Relaxed structures from a DFT study of BF2 adsorbed on Mo(110)

They can include metastable forms and reference structures, such as a clean host or a free molecule. Learned potentials proposed many of the starting structures, and made any amorphous part.

A slab (BF2Mo64), relaxed in rev-vdW-DF2 with the first 32 atoms held:
67
Lattice="10.9074 0 0 -3.6358 10.2836 0 0 0 22.5" pbc="T T F"
Mo 0 0 6
Mo 2.727 0 6
Mo 5.454 0 6
Mo 8.181 0 6
Mo -0.909 2.571 6
Mo 1.818 2.571 6
Mo 4.545 2.571 6
Mo 7.272 2.571 6
Mo -1.818 5.142 6
Mo 0.909 5.142 6
Mo 3.636 5.142 6
Mo 6.363 5.142 6
Mo -2.727 7.713 6
Mo 0 7.713 6
Mo 2.727 7.713 6
Mo 5.454 7.713 6
Mo 0.909 1.285 8.226
Mo 3.636 1.285 8.226
Mo 6.363 1.285 8.226
Mo 9.089 1.285 8.226
Mo 0 3.856 8.226
Mo 2.727 3.856 8.226
Mo 5.454 3.856 8.226
Mo 8.181 3.856 8.226
Mo -0.909 6.427 8.226
Mo 1.818 6.427 8.226
Mo 4.545 6.427 8.226
Mo 7.272 6.427 8.226
Mo -1.818 8.998 8.226
Mo 0.909 8.998 8.226
Mo 3.636 8.998 8.226
Mo 6.363 8.998 8.226
Mo 0.003 0.006 10.459
Mo 2.729 -0.001 10.465
Mo -0.909 2.571 10.456
Mo 1.819 2.574 10.464
Mo 4.544 2.572 10.468
Mo 7.274 2.57 10.462
Mo 0.909 5.142 10.46
Mo 3.634 5.14 10.464
Mo 6.364 5.14 10.465
Mo 9.086 5.143 10.463
Mo -0.002 7.716 10.463
Mo 2.727 7.713 10.456
Mo 5.449 7.707 10.46
Mo 8.175 7.717 10.478
Mo 1.82 10.282 10.462
Mo 4.547 10.282 10.462
Mo 0.893 1.311 12.582
Mo 3.645 1.287 12.597
Mo 6.363 1.285 12.598
Mo 9.095 1.279 12.604
Mo 5.456 3.847 12.597
Mo 8.185 3.849 12.596
Mo 0.001 3.858 12.601
Mo 2.729 3.854 12.601
Mo -0.89 6.414 12.588
Mo 1.816 6.426 12.601
Mo 4.515 6.434 12.582
Mo 7.286 6.401 12.638
Mo -1.788 8.995 12.636
Mo 0.918 8.996 12.597
Mo 3.643 8.996 12.604
Mo 6.361 9 12.627
B 7.579 8.138 14.454
F 7.208 7.003 15.14
F -2.394 8.865 15.153

A slab (BF2Mo64), relaxed in rev-vdW-DF2 with the first 32 atoms held:
67
Lattice="10.9074 0 0 -3.6358 10.2836 0 0 0 22.5" pbc="T T F"
Mo 0 0 6
Mo 2.727 0 6
Mo 5.454 0 6
Mo 8.181 0 6
Mo -0.909 2.571 6
Mo 1.818 2.571 6
Mo 4.545 2.571 6
Mo 7.272 2.571 6
Mo -1.818 5.142 6
Mo 0.909 5.142 6
Mo 3.636 5.142 6
Mo 6.363 5.142 6
Mo -2.727 7.713 6
Mo 0 7.713 6
Mo 2.727 7.713 6
Mo 5.454 7.713 6
Mo 0.909 1.285 8.226
Mo 3.636 1.285 8.226
Mo 6.363 1.285 8.226
Mo 9.089 1.285 8.226
Mo 0 3.856 8.226
Mo 2.727 3.856 8.226
Mo 5.454 3.856 8.226
Mo 8.181 3.856 8.226
Mo -0.909 6.427 8.226
Mo 1.818 6.427 8.226
Mo 4.545 6.427 8.226
Mo 7.272 6.427 8.226
Mo -1.818 8.998 8.226
Mo 0.909 8.998 8.226
Mo 3.636 8.998 8.226
Mo 6.363 8.998 8.226
Mo 8.182 0.017 10.446
Mo 2.728 0 10.464
Mo 5.458 0 10.464
Mo -0.907 2.571 10.464
Mo 1.818 2.574 10.466
Mo 4.547 2.572 10.464
Mo 7.273 2.571 10.458
Mo -1.818 5.141 10.46
Mo 0.906 5.142 10.465
Mo 3.637 5.14 10.464
Mo 6.358 5.142 10.464
Mo -2.726 7.714 10.461
Mo 0 7.714 10.459
Mo 2.729 7.71 10.464
Mo 5.444 7.713 10.473
Mo -3.633 10.282 10.464
Mo 0.915 1.28 12.602
Mo 3.626 1.288 12.602
Mo 6.368 1.27 12.593
Mo 9.067 1.293 12.595
Mo 2.733 3.846 12.599
Mo 8.185 3.85 12.602
Mo -0.003 3.855 12.601
Mo 5.454 3.855 12.585
Mo -0.903 6.428 12.605
Mo 1.791 6.429 12.588
Mo 7.308 6.426 12.578
Mo -1.821 8.998 12.606
Mo 0.901 8.995 12.595
Mo 3.646 8.978 12.649
Mo 6.383 9.001 12.606
Mo 4.553 6.436 12.652
B 4.345 8.014 14.623
F 4.855 6.789 15.041
F 4.006 8.792 15.657

A slab (BF2Mo64), relaxed in rev-vdW-DF2 with the first 32 atoms held:
67
Lattice="10.9074 0 0 -3.6358 10.2836 0 0 0 22.5" pbc="T T F"
Mo 0 0 6
Mo 2.727 0 6
Mo 5.454 0 6
Mo 8.181 0 6
Mo -0.909 2.571 6
Mo 1.818 2.571 6
Mo 4.545 2.571 6
Mo 7.272 2.571 6
Mo -1.818 5.142 6
Mo 0.909 5.142 6
Mo 3.636 5.142 6
Mo 6.363 5.142 6
Mo -2.727 7.713 6
Mo 0 7.713 6
Mo 2.727 7.713 6
Mo 5.454 7.713 6
Mo 0.909 1.285 8.226
Mo 3.636 1.285 8.226
Mo 6.363 1.285 8.226
Mo 9.089 1.285 8.226
Mo 0 3.856 8.226
Mo 2.727 3.856 8.226
Mo 5.454 3.856 8.226
Mo 8.181 3.856 8.226
Mo -0.909 6.427 8.226
Mo 1.818 6.427 8.226
Mo 4.545 6.427 8.226
Mo 7.272 6.427 8.226
Mo -1.818 8.998 8.226
Mo 0.909 8.998 8.226
Mo 3.636 8.998 8.226
Mo 6.363 8.998 8.226
Mo 2.712 7.705 10.446
Mo 0.003 -0.001 10.464
Mo 8.184 -0.001 10.464
Mo -0.91 2.573 10.465
Mo 1.815 2.57 10.466
Mo 4.545 2.57 10.464
Mo 7.27 2.571 10.459
Mo -1.818 5.142 10.46
Mo 0.909 5.139 10.464
Mo 3.638 5.139 10.464
Mo 6.362 5.14 10.461
Mo -2.729 7.716 10.464
Mo 0 7.712 10.458
Mo 5.45 7.721 10.473
Mo -0.909 10.282 10.464
Mo 1.819 10.279 10.465
Mo 0.921 1.283 12.599
Mo 3.63 1.293 12.602
Mo 6.363 1.294 12.595
Mo 9.078 1.31 12.588
Mo 0 3.859 12.601
Mo 2.734 3.853 12.602
Mo 5.453 3.859 12.606
Mo 8.182 3.85 12.605
Mo -0.902 6.425 12.602
Mo 1.803 6.446 12.594
Mo 4.549 6.407 12.606
Mo 7.285 6.393 12.578
Mo -1.817 8.999 12.586
Mo 0.925 8.998 12.593
Mo 3.659 8.994 12.649
Mo 6.357 8.987 12.652
B 4.799 8.654 14.623
F 6.124 8.588 15.04
F 3.952 8.707 15.658

A slab (BF2Mo64), relaxed in rev-vdW-DF2 with the first 32 atoms held:
67
Lattice="10.9074 0 0 -3.6358 10.2836 0 0 0 22.5" pbc="T T F"
Mo 0 0 6
Mo 2.727 0 6
Mo 5.454 0 6
Mo 8.181 0 6
Mo -0.909 2.571 6
Mo 1.818 2.571 6
Mo 4.545 2.571 6
Mo 7.272 2.571 6
Mo -1.818 5.142 6
Mo 0.909 5.142 6
Mo 3.636 5.142 6
Mo 6.363 5.142 6
Mo -2.727 7.713 6
Mo 0 7.713 6
Mo 2.727 7.713 6
Mo 5.454 7.713 6
Mo 0.909 1.285 8.226
Mo 3.636 1.285 8.226
Mo 6.363 1.285 8.226
Mo 9.089 1.285 8.226
Mo 0 3.856 8.226
Mo 2.727 3.856 8.226
Mo 5.454 3.856 8.226
Mo 8.181 3.856 8.226
Mo -0.909 6.427 8.226
Mo 1.818 6.427 8.226
Mo 4.545 6.427 8.226
Mo 7.272 6.427 8.226
Mo -1.818 8.998 8.226
Mo 0.909 8.998 8.226
Mo 3.636 8.998 8.226
Mo 6.363 8.998 8.226
Mo -2.712 7.72 10.446
Mo 2.727 0.002 10.464
Mo 5.453 -0.001 10.46
Mo 8.181 0.002 10.461
Mo 10.905 0.003 10.464
Mo -0.909 2.572 10.464
Mo 1.821 2.572 10.466
Mo 4.546 2.569 10.465
Mo 7.273 2.571 10.459
Mo -1.819 5.146 10.465
Mo 0.909 5.144 10.464
Mo 3.633 5.142 10.464
Mo 6.359 5.142 10.464
Mo 0 7.714 10.458
Mo 2.729 7.709 10.464
Mo 5.458 7.704 10.473
Mo 0.901 1.288 12.602
Mo 3.636 1.283 12.601
Mo 6.361 1.291 12.605
Mo 9.09 1.282 12.606
Mo 0.006 3.848 12.602
Mo 5.465 3.832 12.588
Mo 8.18 3.848 12.595
Mo 2.715 3.858 12.599
Mo -0.926 6.427 12.593
Mo 1.817 6.427 12.586
Mo 7.25 6.432 12.65
Mo -1.803 8.979 12.594
Mo 0.901 9 12.602
Mo 3.622 9.032 12.578
Mo 6.359 9.018 12.605
Mo 4.55 6.438 12.652
B 6.107 6.779 14.621
F 4.781 6.839 15.037
F 6.953 6.734 15.657

A slab (BF2Mo64), relaxed in rev-vdW-DF2 with the first 32 atoms held:
67
Lattice="10.9074 0 0 -3.6358 10.2836 0 0 0 22.5" pbc="T T F"
Mo 0 0 6
Mo 2.727 0 6
Mo 5.454 0 6
Mo 8.181 0 6
Mo -0.909 2.571 6
Mo 1.818 2.571 6
Mo 4.545 2.571 6
Mo 7.272 2.571 6
Mo -1.818 5.142 6
Mo 0.909 5.142 6
Mo 3.636 5.142 6
Mo 6.363 5.142 6
Mo -2.727 7.713 6
Mo 0 7.713 6
Mo 2.727 7.713 6
Mo 5.454 7.713 6
Mo 0.909 1.285 8.226
Mo 3.636 1.285 8.226
Mo 6.363 1.285 8.226
Mo 9.089 1.285 8.226
Mo 0 3.856 8.226
Mo 2.727 3.856 8.226
Mo 5.454 3.856 8.226
Mo 8.181 3.856 8.226
Mo -0.909 6.427 8.226
Mo 1.818 6.427 8.226
Mo 4.545 6.427 8.226
Mo 7.272 6.427 8.226
Mo -1.818 8.998 8.226
Mo 0.909 8.998 8.226
Mo 3.636 8.998 8.226
Mo 6.363 8.998 8.226
Mo 2.728 -0.001 10.468
Mo 8.181 0 10.456
Mo 10.905 0.001 10.462
Mo 1.816 2.572 10.462
Mo 4.542 2.571 10.465
Mo 7.268 2.565 10.459
Mo 9.996 2.572 10.463
Mo -1.813 5.147 10.459
Mo 0.909 5.142 10.456
Mo 3.638 5.139 10.463
Mo 6.368 5.138 10.477
Mo -2.728 7.715 10.465
Mo 0.002 7.715 10.464
Mo 2.727 7.713 10.461
Mo 5.457 7.712 10.463
Mo 1.817 10.281 10.464
Mo 0.909 1.285 12.598
Mo 3.626 1.284 12.597
Mo 6.379 1.26 12.582
Mo 9.085 1.292 12.604
Mo -0.008 3.859 12.604
Mo 2.719 3.859 12.596
Mo 5.424 3.86 12.637
Mo 8.182 3.855 12.628
Mo -0.879 6.421 12.582
Mo 1.819 6.429 12.601
Mo 4.526 6.44 12.588
Mo 7.258 6.454 12.636
Mo -1.82 9.008 12.597
Mo 0.906 9 12.601
Mo 3.635 8.996 12.601
Mo 6.358 9.005 12.596
B 6.965 4.716 14.455
F 6.022 3.99 15.146
F 7.336 5.845 15.147
